Relaxed surfaces of Ca3N2 (C2/m)

Miller indices refer to the conventional cell with roughly a = 15.0 Å, b = 3.8 Å, c = 9.2 Å, beta = 100.5°. A slab's termination, or an adsorbate's site, needn't be the most stable one. Unless it was free, the lattice is the bulk crystal's, which may come from another functional.

A (20-1) slab (18 Ca and 12 N atoms), relaxed in r2SCAN:
30
Lattice="3.7775 0 0 1.8888 10.7966 0 0 0 26.3599" pbc="T T F"
Ca 3.778 4.512 7.598
Ca 1.889 8.046 7.566
N 1.889 5.731 8.351
Ca 1.889 0.991 8.5
N 3.778 9.07 8.565
N 3.778 2.399 8.836
Ca 1.889 3.96 9.983
Ca 3.778 6.902 9.974
Ca 1.889 9.788 10.173
Ca 3.778 1.883 11.234
N 1.889 0.448 11.355
N 3.778 4.521 11.519
N 1.889 7.888 11.541
Ca 1.889 5.766 12.449
Ca 3.778 8.937 12.535
Ca 1.889 0.798 13.825
Ca 3.778 3.968 13.911
N 3.778 1.847 14.818
N 1.889 5.214 14.841
N 3.778 9.287 15.004
Ca 1.889 7.852 15.126
Ca 1.889 10.744 16.187
Ca 1.889 2.833 16.386
Ca 3.778 5.775 16.377
N 1.889 7.336 17.524
N 1.889 0.665 17.795
Ca 3.778 8.744 17.86
N 3.778 4.004 18.009
Ca 3.778 1.689 18.794
Ca 1.889 5.223 18.762

A (11-3) slab (45 Ca and 30 N atoms), relaxed in r2SCAN:
75
Lattice="7.6706 0 0 3.2382 13.9738 0 0 0 26.1518" pbc="T T F"
Ca 2.044 1.696 7.642
Ca 7.487 10.635 7.772
Ca 7.893 5.964 7.86
Ca 5.194 7.358 7.893
N 7.355 8.396 7.889
N 1.349 3.838 8.079
Ca 3.978 12.108 8.215
N 5.753 5.161 8.299
Ca 6.777 3.007 8.363
Ca 3.707 4.011 8.596
N 0.442 0.336 8.694
N 4.182 1.573 8.819
Ca 9.521 8.478 8.847
Ca 9.01 13.762 8.93
N 9.686 10.89 8.957
N 6.059 11.459 9.531
N 4.394 8.004 10.031
Ca 6.084 13.804 10.078
Ca 6.71 8.631 10.196
Ca 1.205 4.366 10.331
N 8.366 6.744 10.352
Ca 4.01 10.246 10.474
Ca 5.83 5.432 10.631
Ca 8.308 11.32 10.832
Ca 7.723 1.012 10.91
N 6.968 3.198 11.007
Ca 4.781 2.297 11.101
N 3.465 4.33 11.207
Ca 2.896 6.661 11.192
N 8.813 13.578 11.376
N 1.98 0.254 12.28
N 7.206 9.537 12.503
Ca 7.934 7.142 12.65
Ca 5.818 11.625 12.674
N 3.749 10.593 12.829
Ca 2.258 2.552 12.874
Ca 3.007 12.867 12.895
Ca 4.88 8.306 13.076
Ca 4.264 0.086 13.278
Ca 6.754 3.744 13.257
N 6.011 6.018 13.323
Ca 3.942 4.986 13.478
Ca 9.496 9.469 13.502
N 2.555 7.074 13.649
N 4.542 2.384 13.872
N 0.947 3.033 14.776
N 6.295 12.281 14.945
Ca 6.864 9.95 14.959
Ca 1.741 0.34 15.051
N 10.462 13.413 15.145
Ca 6.469 1.625 15.242
Ca 1.453 5.291 15.32
Ca 3.93 11.179 15.521
Ca 5.75 6.365 15.678
N 9.065 9.867 15.8
Ca 8.555 12.245 15.821
Ca 3.051 7.98 15.956
Ca 3.676 2.807 16.074
N 5.366 8.607 16.121
N 3.702 5.153 16.621
Ca 0.75 2.849 17.222
N 7.745 5.721 17.195
N 2.34 1.064 17.333
Ca 7.91 8.133 17.304
N 6.08 2.301 17.458
Ca 6.053 12.601 17.556
Ca 10.654 13.604 17.789
Ca 5.782 4.503 17.937
N 4.007 11.451 17.852
N 8.411 12.773 18.073
N 2.405 8.215 18.263
Ca 4.566 9.253 18.259
Ca 9.538 10.647 18.292
Ca 2.274 5.976 18.38
Ca 4.478 0.941 18.51

A (100) slab (36 Ca and 24 N atoms), relaxed in r2SCAN:
60
Lattice="7.5551 0 0 0 9.2997 0 0 0 29.64" pbc="T T F"
Ca 0 1.256 7.758
Ca 3.778 3.693 7.931
Ca 0 4.252 7.918
N 1.697 2.747 8.351
N 5.858 2.747 8.351
Ca 1.886 7.182 9.366
Ca 5.669 7.182 9.366
N 0 9.022 9.609
N 3.778 5.347 9.708
N 0 5.598 9.799
Ca 2.075 1.017 9.909
Ca 5.48 1.017 9.909
N 3.778 8.604 10.314
Ca 1.843 4.135 10.487
Ca 5.712 4.135 10.487
Ca 3.778 6.546 11.815
Ca 0 6.546 11.981
Ca 0 0.597 12.126
N 1.877 2.076 12.119
N 5.678 2.076 12.119
Ca 3.778 0.566 12.37
Ca 3.778 3.593 12.911
N 1.882 5.493 12.855
N 5.673 5.493 12.855
Ca 0 3.563 13.003
N 0 8.831 14.259
Ca 1.914 7.423 14.424
Ca 5.641 7.423 14.424
N 3.778 8.848 14.435
Ca 1.859 1.354 14.82
Ca 5.696 1.354 14.82
N 3.778 3.16 15.205
Ca 1.914 4.585 15.216
Ca 5.641 4.585 15.216
N 0 3.177 15.381
Ca 0 8.446 16.637
Ca 3.778 8.415 16.729
N 1.882 6.516 16.785
N 5.673 6.516 16.785
Ca 3.778 2.142 17.27
N 1.877 0.633 17.521
N 5.678 0.633 17.521
Ca 0 2.112 17.514
Ca 0 5.463 17.659
Ca 3.778 5.462 17.825
Ca 1.843 7.873 19.153
Ca 5.712 7.873 19.153
N 3.778 3.404 19.326
Ca 2.075 1.691 19.731
Ca 5.48 1.691 19.731
N 0 6.411 19.841
N 3.778 6.661 19.932
N 0 2.986 20.031
Ca 1.886 4.826 20.274
Ca 5.669 4.826 20.274
N 1.697 9.261 21.289
N 5.858 9.261 21.289
Ca 0 7.756 21.722
Ca 3.778 8.315 21.709
Ca 0 1.453 21.882

A (312) slab (45 Ca and 30 N atoms), relaxed in r2SCAN:
75
Lattice="9.3476 0 0 3.2324 11.5375 0 0 0 26.6248" pbc="T T F"
Ca 1.911 0.763 7.598
Ca 6.549 8.21 7.811
Ca 3.502 8.303 7.838
N 4.975 10.033 8.049
Ca 7.807 3.203 8.301
N 4.96 6.51 8.311
Ca 1.314 3.985 8.69
Ca 4.419 3.678 8.812
N 8.79 5.168 8.764
N 3.681 1.389 9.022
N 9.634 1.826 9.017
Ca 9.868 10.073 9.392
N 8.038 8.735 9.616
Ca 6.716 5.816 9.673
Ca 6.495 10.604 9.692
Ca 3.332 10.939 9.834
Ca 9.699 6.971 9.869
N 11.646 8.541 9.902
N 6.319 3.504 10.248
Ca 3.712 6.5 10.229
N 2.79 4.372 10.443
Ca 5.381 1.401 10.671
Ca 2.168 1.86 10.899
Ca 8.299 2.137 11.006
N 10.544 11.463 11.249
N 4.981 10.909 11.538
Ca 7.444 8.317 11.819
N 5.67 6.699 11.937
Ca 4.182 8.768 11.905
Ca 4.511 4.087 12.037
Ca 1.375 4.722 12.268
Ca 10.379 9.04 12.264
N 9.317 6.726 12.416
Ca 7.555 5.099 12.471
N 4.294 1.823 12.839
N 9.732 2.63 12.812
Ca 0 0 13.312
Ca 6.128 0.258 13.338
Ca 6.452 11.279 13.287
N 2.848 8.907 13.813
N 8.286 9.714 13.785
N 3.263 4.812 14.208
Ca 5.025 6.438 14.154
Ca 2.201 2.497 14.36
Ca 11.205 6.816 14.357
Ca 8.069 7.45 14.587
Ca 8.398 2.77 14.72
N 6.91 4.838 14.688
Ca 5.136 3.22 14.806
N 7.599 0.629 15.087
N 2.036 0.075 15.376
Ca 4.281 9.401 15.618
Ca 10.412 9.678 15.726
Ca 7.199 10.137 15.954
N 9.79 7.165 16.182
Ca 8.868 5.037 16.396
N 6.261 8.033 16.376
N 0.934 2.997 16.723
Ca 9.248 0.598 16.791
Ca 2.881 4.567 16.756
Ca 6.085 0.934 16.933
N 4.542 2.802 17.008
Ca 5.864 5.722 16.951
Ca 2.712 1.465 17.233
N 2.946 9.711 17.607
N 8.899 10.149 17.603
Ca 8.161 7.859 17.813
N 3.79 6.369 17.861
Ca 11.266 7.552 17.935
N 7.62 5.027 18.314
Ca 4.773 8.335 18.323
N 7.605 1.504 18.576
Ca 9.078 3.234 18.787
Ca 6.031 3.327 18.814
Ca 10.669 10.775 19.027

A (401) slab (36 Ca and 24 N atoms), relaxed in r2SCAN:
60
Lattice="3.7775 0 0 -1.8888 21.2505 0 0 0 27.5531" pbc="T T F"
Ca 0 15.209 7.794
Ca 0 0.773 8.021
Ca 1.889 8.268 8.273
Ca 0 12.005 8.277
N 1.889 13.878 8.434
N 0 7.018 8.837
Ca 1.889 4.989 8.908
N 0 21.084 8.93
N 0 3.2 9.277
N 1.889 10.572 9.268
Ca 1.889 18.801 9.284
N 0 17.038 9.374
Ca 1.889 2.028 10.026
Ca 1.889 15.764 10.054
Ca 0 9.842 10.568
Ca 1.889 12.566 10.782
Ca 0 6.657 11.107
Ca 0 20.598 11.293
Ca 0 3.709 11.596
N 1.889 19.203 11.731
N 1.889 5.263 11.827
N 0 11.898 12.047
Ca 0 17.455 11.959
N 1.889 15.471 12.323
N 1.889 1.81 12.405
N 0 8.495 12.733
Ca 0 14.246 12.89
Ca 1.889 10.169 12.975
Ca 1.889 7.132 13.449
Ca 0 1.142 13.573
Ca 1.889 3.804 13.98
Ca 1.889 19.065 14.104
Ca 1.889 16.028 14.578
Ca 0 11.95 14.663
N 0 17.701 14.82
N 0 3.136 15.148
N 1.889 10.726 15.23
N 0 14.298 15.506
Ca 0 8.741 15.594
N 1.889 20.934 15.726
N 1.889 6.993 15.822
Ca 1.889 1.237 15.957
Ca 0 5.599 16.26
Ca 0 19.539 16.446
Ca 1.889 13.631 16.771
Ca 0 16.355 16.985
Ca 0 2.918 17.527
Ca 1.889 10.433 17.499
N 0 9.158 18.18
N 1.889 1.746 18.276
Ca 1.889 7.396 18.27
N 1.889 15.624 18.285
N 0 5.112 18.623
Ca 1.889 21.208 18.645
N 0 19.178 18.716
N 1.889 12.318 19.119
Ca 0 14.192 19.276
Ca 1.889 17.928 19.28
Ca 1.889 4.173 19.532
Ca 0 10.987 19.76

A (111) slab (72 Ca and 48 N atoms), relaxed in r2SCAN with the first 54 atoms held:
120
Lattice="10.0376 0 0 1.0878 15.3026 0 0 0 28.3949" pbc="T T F"
Ca 1.586 1.815 11.891
N 9.826 6.215 11.901
Ca 2.13 9.466 11.891
N 10.37 13.866 11.901
N 6.204 0.916 11.998
Ca 4.656 5.82 11.958
N 6.748 8.567 11.998
Ca 5.2 13.471 11.958
N 3.343 3.574 12.094
Ca 8.636 4.044 12.066
N 3.887 11.226 12.094
Ca 9.18 11.695 12.066
Ca 7.719 6.708 12.986
N 2.974 7.177 12.957
Ca 8.262 14.36 12.986
N 3.517 14.829 12.957
N 9.607 2.184 13.053
Ca 1.66 4.932 13.093
N 10.15 9.836 13.053
Ca 2.204 12.583 13.093
Ca 4.187 1.286 13.16
N 6.528 4.537 13.151
Ca 4.731 8.937 13.16
N 7.072 12.189 13.151
Ca 9.984 0.029 13.88
Ca 10.528 7.68 13.88
Ca 7.194 2.067 14.197
Ca 7.738 9.718 14.197
Ca 4.405 4.106 14.515
Ca 4.949 11.757 14.515
Ca 10.202 2.848 15.235
N 8.405 7.248 15.244
Ca 10.746 10.5 15.235
N 8.949 14.9 15.244
N 4.782 1.95 15.342
Ca 3.235 6.854 15.302
N 5.326 9.601 15.342
Ca 3.778 14.505 15.302
N 1.921 4.608 15.438
Ca 7.214 5.077 15.409
N 2.465 12.259 15.438
Ca 7.758 12.728 15.409
Ca 5.753 0.091 16.329
N 1.008 0.56 16.301
Ca 6.297 7.742 16.329
N 1.552 8.211 16.301
N 8.185 3.218 16.397
Ca 10.276 5.966 16.437
N 8.729 10.869 16.397
Ca 10.82 13.617 16.437
Ca 2.765 2.319 16.504
N 5.106 5.571 16.494
Ca 3.309 9.971 16.504
N 5.65 13.222 16.494
Ca 10.976 14.858 7.907
Ca 7.411 9.329 7.987
Ca 6.848 2.075 8.095
Ca 3.508 8.27 8.33
Ca 6.343 12.154 8.422
Ca 3.116 0.485 8.65
Ca 10.593 10.632 8.632
Ca 10.126 2.964 8.676
Ca 6.385 5.425 8.662
N 5.257 10.035 8.678
N 7.808 0.029 8.773
N 7.678 7.359 8.948
N 1.472 12.759 8.854
N 4.768 2.031 8.994
N 1.225 4.781 9.111
N 0.995 0.933 9.541
Ca 3.272 3.948 9.504
N 7.887 3.599 9.616
Ca 9.256 5.73 9.558
N 4.411 6.189 9.641
N 1.835 9.014 9.628
N 8.359 10.995 9.604
Ca 3.501 11.457 9.569
N 5.088 13.604 9.639
Ca 9.406 13.223 9.697
Ca 5.697 0.032 9.9
Ca 5.787 8.047 10.05
Ca 1.94 6.626 10.485
Ca 2.354 14.161 10.626
Ca 8.623 1.01 10.844
Ca 8.959 8.602 10.866
Ca 5.725 3.037 11.121
Ca 6.301 10.801 11.218
Ca 8.632 0.984 17.177
Ca 9.208 8.748 17.274
Ca 5.974 3.183 17.529
Ca 6.309 10.775 17.551
Ca 3.629 12.927 17.769
Ca 2.955 5.159 17.91
Ca 9.145 3.738 18.345
Ca 9.236 11.754 18.495
Ca 6.614 13.865 18.698
Ca 1.394 0.328 18.826
N 6.573 0.79 18.791
N 3.06 2.772 18.767
N 0.484 5.597 18.754
Ca 5.676 6.055 18.837
N 7.045 8.187 18.778
N 10.933 13.484 18.756
Ca 1.623 7.837 18.891
N 3.9 10.853 18.854
N 3.67 7.004 19.284
N 7.254 4.426 19.447
N 10.164 9.755 19.401
N 4.51 14.329 19.541
N 7.124 11.757 19.622
N 9.675 1.75 19.717
Ca 8.547 6.361 19.733
Ca 4.807 8.821 19.719
Ca 1.779 11.3 19.745
Ca 4.34 1.154 19.763
Ca 9.677 14.934 19.973
Ca 1.387 3.516 20.065
Ca 8.084 9.71 20.3
Ca 7.522 2.457 20.408
Ca 5.044 12.23 20.488

A (11-2) slab (36 Ca and 24 N atoms), relaxed in r2SCAN:
60
Lattice="7.6706 0 0 -3.5022 11.4585 0 0 0 26.8944" pbc="T T F"
Ca 0.923 8.042 7.515
Ca -2.775 9.206 7.963
Ca 2.019 1.311 8.194
N 2.863 8.227 8.549
N -0.812 8.087 8.97
N -2.979 11.227 8.974
N 1.3 3.317 9.108
Ca 6.748 2.417 9.198
Ca 2.369 10.612 9.17
N 4.127 0.866 9.333
Ca 0.123 5.409 9.391
Ca 4.846 6.622 9.526
Ca 3.654 3.295 9.627
N 5.67 4.476 9.558
Ca -0.676 10.344 10.112
Ca 2.156 7.787 10.739
Ca 0.134 0.017 11.271
Ca 1.161 3.38 11.421
N 2.222 10.016 11.532
Ca 4.735 1.097 11.685
N 6.904 2.101 11.75
N 0.651 5.826 11.741
Ca 5.695 4.323 11.859
N 4.461 6.894 11.889
Ca -0.959 7.639 12.073
N 3.458 3.153 12.299
N -1.441 10.411 12.38
Ca 2.845 5.437 12.745
Ca 4.098 9.04 12.837
Ca 0.718 9.953 13.353
Ca 2.302 1.079 13.541
Ca 6.592 1.992 14.057
Ca 0.175 5.595 14.149
N 4.46 0.621 14.515
N -0.439 7.879 14.596
Ca 3.979 3.393 14.821
N 6.23 4.138 15.005
Ca 4.996 6.708 15.036
N 3.786 8.931 15.145
N 2.368 5.206 15.154
Ca -1.716 9.935 15.21
N 0.798 1.016 15.362
Ca 1.859 7.651 15.473
Ca 2.885 11.015 15.623
Ca 0.864 3.245 16.156
Ca 3.696 0.688 16.782
N 5.02 6.556 17.336
Ca -0.634 7.737 17.268
Ca 5.845 4.41 17.368
Ca 2.896 5.623 17.504
N -1.108 10.166 17.562
Ca 0.651 0.42 17.724
Ca 3.942 8.615 17.696
N 1.719 7.715 17.786
N 3.832 2.945 17.925
N 2.496 11.264 17.92
N 0.157 2.805 18.346
Ca 1.001 9.721 18.701
Ca 5.795 1.826 18.931
Ca 2.097 2.99 19.379

A (11-2) slab (54 Ca and 36 N atoms), relaxed in r2SCAN:
90
Lattice="7.6706 0 0 -3.5022 11.4585 0 0 0 32.7378" pbc="T T F"
Ca 0.942 8.021 7.509
Ca -2.733 9.192 7.995
Ca 2.033 1.312 8.196
N 2.883 8.22 8.531
N -0.766 8.064 9.012
N -2.969 11.226 8.958
N 1.297 3.321 9.1
Ca 2.383 10.613 9.128
Ca 6.751 2.422 9.2
N 4.151 0.859 9.34
Ca 0.096 5.426 9.392
Ca 4.808 6.595 9.539
N 5.67 4.467 9.608
Ca 3.658 3.261 9.681
Ca -0.6 10.346 10.143
Ca 2.1 7.79 10.703
Ca -3.349 11.445 11.238
Ca 1.144 3.416 11.4
N 2.17 10.011 11.502
Ca 4.816 1.067 11.728
N 0.659 5.873 11.729
N 6.96 2.069 11.788
Ca 5.703 4.323 11.937
N 4.435 6.934 11.89
Ca -1.006 7.678 12.025
N 3.414 3.125 12.259
N -1.473 10.359 12.395
Ca 2.853 5.451 12.713
Ca 4.008 9.04 12.834
Ca 2.306 1.079 13.416
Ca 0.734 9.916 13.396
Ca 6.712 2.069 14.084
Ca 0.203 5.667 14.106
N 4.526 0.601 14.443
Ca 3.945 3.355 14.732
N 6.088 4.292 14.673
N -0.442 7.907 14.675
Ca 4.915 6.68 15
N 2.444 5.334 15.122
N 3.719 8.942 15.193
Ca -1.813 9.952 15.172
N 0.981 1.087 15.395
Ca 1.848 7.621 15.608
Ca 2.952 11.111 15.716
Ca 1.255 3.299 16.234
Ca 3.407 0.687 16.503
Ca 5.878 4.334 17.022
Ca -0.689 7.824 17.13
N 3.681 2.9 17.343
N 5.111 6.503 17.545
Ca 2.973 5.493 17.566
N -1.285 10.11 17.616
Ca 3.915 8.764 17.738
Ca 0.717 0.631 18.006
N 1.601 7.537 18.063
N 2.742 11.153 18.065
N 0.136 3.385 18.295
Ca 0.956 9.777 18.631
Ca 5.621 1.917 18.653
Ca 2.356 2.907 19.322
Ca 0.425 5.528 19.342
Ca 4.822 6.404 19.904
Ca -1.693 9.993 20.025
N 2.632 5.086 20.343
N 1.247 0.862 20.479
Ca 2.166 7.766 20.712
N 4.395 8.511 20.848
Ca 3.127 11.122 20.801
N 5.372 1.917 20.95
Ca -0.155 2.919 21.01
N 0.5 9.572 21.009
N -1.011 5.434 21.236
Ca 3.517 0.57 21.338
Ca 4.509 4 21.5
Ca -0.941 7.654 22.035
Ca 1.759 5.099 22.595
Ca 1.003 0.725 23.057
N 3.16 10.978 23.13
Ca 4.022 8.85 23.199
Ca 1.063 10.019 23.346
N 0.51 3.127 23.398
Ca 5.581 1.564 23.538
N 3.365 0.665 23.638
Ca -1.223 4.832 23.61
N 1.926 7.38 23.726
N 4.129 4.219 23.78
N -1.724 7.225 24.207
Ca 2.628 2.674 24.542
Ca 3.892 6.252 24.743
Ca 0.217 7.424 25.229

A (110) slab (27 Ca and 18 N atoms), relaxed in r2SCAN with the first 17 atoms held:
45
Lattice="7.6706 0 0 -1.6419 9.1536 0 0 0 26.9198" pbc="T T F"
N 6.452 1.647 11.519
N 6.317 7.34 11.744
Ca 0.906 2.442 12.095
Ca 0.432 8.724 12.261
Ca 1.535 5.564 12.398
N 2.682 7.822 12.792
N 3.868 4.543 12.944
Ca 5.748 2.953 13.35
Ca 5.099 8.987 13.46
Ca 6.091 5.867 13.57
N 0.3 4.277 13.976
N 1.486 0.998 14.128
Ca 2.633 3.256 14.522
Ca 3.737 0.095 14.659
Ca 3.263 6.378 14.825
N 5.522 1.48 15.176
N 5.387 7.173 15.401
Ca 5.064 6.877 7.843
N -0.636 7.756 8.401
Ca 1.274 8.939 8.45
Ca 2.455 5.573 8.73
N 3.26 7.735 9.094
N 4.857 4.829 9.355
Ca 6.659 3.275 9.747
Ca 0.146 0.004 10.011
Ca -0.56 6.13 9.958
N 1.168 4.472 10.331
N 2.437 1.053 10.485
Ca 3.398 3.288 10.608
Ca 4.661 0.148 10.924
Ca 4.189 6.413 11.205
Ca -0.021 2.407 15.714
Ca -0.493 8.672 15.996
Ca 0.77 5.532 16.312
N 1.731 7.767 16.435
N 3.001 4.348 16.589
Ca 4.022 8.816 16.908
Ca 4.729 2.69 16.962
Ca 5.18 5.545 17.172
N -0.689 3.99 17.564
N 0.909 1.085 17.826
Ca 1.713 3.247 18.19
N 4.804 1.064 18.519
Ca 1.253 9.035 18.47
Ca 6.775 1.943 19.077

A (201) slab (18 Ca and 12 N atoms), relaxed in r2SCAN with the first 11 atoms held:
30
Lattice="3.7775 0 0 -1.8888 12.9206 0 0 0 25.3864" pbc="T T F"
Ca 1.889 8.47 11.447
N 1.889 3.333 11.591
N 0 6.751 11.637
Ca 0 1.614 11.782
Ca 1.889 5.594 12.615
Ca 0 10.594 12.771
N 1.889 0.154 13.035
N 1.889 9.437 13.577
Ca 1.889 2.559 14.035
Ca 0 7.668 14.245
Ca 1.889 12.777 14.455
Ca 1.889 5.417 7.415
N 1.889 7.673 8.218
N 0 4.332 8.273
Ca 1.889 9.922 8.732
Ca 1.889 2.36 8.847
Ca 0 7.322 9.29
N 0 0.842 9.64
N 0 9.963 10.236
Ca 0 12.429 10.228
Ca 0 4.411 10.548
N 1.889 5.874 15.167
N 0 2.182 15.452
Ca 0 4.588 15.847
Ca 1.889 9.92 15.783
Ca 1.889 1.067 16.777
N 0 8.768 16.76
N 1.889 12.054 17
Ca 1.889 7.308 17.123
Ca 0 10.952 17.925

A (11-2) slab (36 Ca and 24 N atoms), relaxed in r2SCAN:
60
Lattice="7.6706 0 0 -3.5022 11.4585 0 0 0 26.5193" pbc="T T F"
Ca 3.275 5.343 7.81
Ca 2.069 1.329 8.002
Ca -2.57 9.016 8.012
N 3.279 7.554 8.484
N 1.601 3.657 8.664
N -3.065 11.26 8.687
Ca 2.298 10.539 8.754
Ca 6.544 2.359 8.964
Ca -0.114 5.56 9.016
N 4.244 0.866 9.126
N 5.411 4.548 9.163
N -0.772 8.129 9.432
Ca 3.699 3.089 9.776
Ca 4.934 6.78 9.92
Ca 1.615 7.799 10.13
Ca -0.53 10.363 10.143
Ca 1.087 3.467 11.031
Ca -3.421 11.394 10.984
N 2.037 9.941 11.206
N 6.911 2.091 11.459
N 0.498 5.72 11.536
Ca 4.85 0.997 11.637
Ca 5.807 4.425 11.866
Ca -0.867 7.717 12.044
N 3.254 3.072 12.097
N 4.633 6.776 12.227
N -1.573 10.418 12.318
Ca 2.768 5.441 12.512
Ca 3.901 8.937 12.624
Ca 2.259 1.12 13.258
Ca 0.761 9.912 13.262
Ca 6.79 2.095 13.896
Ca 0.251 5.591 14.008
N 4.593 0.613 14.202
N 6.057 4.255 14.292
N -0.234 7.96 14.423
Ca 3.886 3.315 14.476
Ca 4.884 6.607 14.654
Ca -1.83 10.035 14.883
N 2.521 5.312 14.983
N 3.779 8.941 15.06
N 0.982 1.091 15.314
Ca 1.932 7.565 15.488
Ca 2.938 11.096 15.535
Ca 3.55 0.669 16.377
Ca 1.405 3.233 16.39
Ca 5.757 4.252 16.599
Ca -0.68 7.943 16.744
N 3.792 2.903 17.087
N 5.28 6.484 17.356
N -1.224 10.166 17.393
Ca 3.134 5.472 17.503
Ca 4.147 8.673 17.556
Ca 0.722 0.493 17.765
N 2.583 11.231 17.832
N 1.419 7.375 17.855
N -0.26 3.478 18.036
Ca 5.59 2.016 18.507
Ca 0.951 9.703 18.518
Ca -0.255 5.689 18.709

A (001) slab (18 Ca and 12 N atoms), relaxed in r2SCAN with the first 16 atoms held:
30
Lattice="3.7775 0 0 -1.8888 7.4344 0 0 0 32.9524" pbc="T T F"
N 0 2.493 11.815
N 0 6.657 12.345
Ca 1.889 1.414 13.166
Ca 1.889 6.41 13.733
Ca 0 3.677 14.089
N 0 1.27 15.084
N 1.889 4.471 15.303
Ca 1.889 2.064 16.298
Ca 1.889 6.764 16.654
Ca 0 4.326 17.222
N 0 6.517 18.042
N 1.889 3.247 18.572
Ca 1.889 0.925 19.449
Ca 1.889 5.74 19.766
Ca 0 3.121 20.082
N 0 0.799 20.959
Ca 0 1.17 7.521
Ca 0 5.674 8.263
N 1.889 0.649 8.752
N 1.889 5.025 9.598
Ca 1.889 2.611 10.196
Ca 1.889 7.349 10.623
Ca 0 4.77 11.103
N 0 4.932 21.558
Ca 0 7.158 22.288
Ca 0 2.022 23.074
Ca 1.889 4.77 23.224
N 1.889 2.526 24.127
N 1.889 7.125 24.067
Ca 1.889 0.465 25.234

A (11-1) slab (36 Ca and 24 N atoms), relaxed in r2SCAN with the first 25 atoms held:
60
Lattice="7.6706 0 0 -2.572 9.7025 0 0 0 28.8273" pbc="T T F"
Ca 2.633 4.795 11.857
N 1.752 9.596 11.984
Ca 6.74 1.224 12.163
N 1.486 2.554 12.343
Ca 0.605 7.356 12.469
N 5.522 3.397 13.132
Ca 3.737 1.919 13.175
Ca -0.025 4.35 13.366
N 2.938 6.616 13.361
Ca 5.161 8.078 13.441
Ca 4.818 5.296 14.336
N -0.63 6.759 14.416
Ca 2.333 9.025 14.411
N 7.029 0.276 14.645
Ca 1.144 1.753 14.602
Ca 1.703 6.019 15.308
N 3.394 1.118 15.434
Ca 5.81 2.448 15.614
N 0.556 3.778 15.793
Ca -0.325 8.58 15.92
Ca 2.806 3.143 16.625
N 4.592 4.621 16.582
Ca -0.955 5.574 16.817
N 2.008 7.84 16.811
Ca 4.231 9.303 16.892
Ca 4.161 7.116 7.515
Ca 0.355 9.164 7.545
N -1.552 8.069 7.969
Ca 4.075 3.258 8.52
N 2.414 8.273 8.554
Ca 0.058 0.294 8.814
Ca 1.595 6.157 8.936
N 2.518 1.478 8.985
N 6.335 2.235 9.734
N 3.829 5.315 9.694
Ca 4.676 0.584 9.756
Ca -1.524 6.997 9.933
Ca 0.874 3.116 10.001
Ca 5.781 4.156 10.923
N 0.364 5.534 10.853
Ca 3.236 7.814 11.02
Ca 2.106 0.532 11.195
N -2.338 8.83 11.195
Ca 3.838 6.539 17.719
N -1.623 7.785 17.701
Ca 3.916 0.551 17.887
N 5.98 1.615 18.003
Ca 0.23 2.919 18.102
Ca 0.906 7.212 18.773
N 2.489 2.421 18.942
Ca 4.834 3.752 18.924
N -0.29 5.016 19.171
N 3.569 5.806 19.888
Ca 5.819 6.841 19.99
N 1.482 9.01 20.112
Ca 5.969 0.714 20.198
Ca 1.832 4.332 20.186
Ca 1.978 0.369 20.35
N 5.015 8.925 20.821
Ca 3.067 7.647 21.233
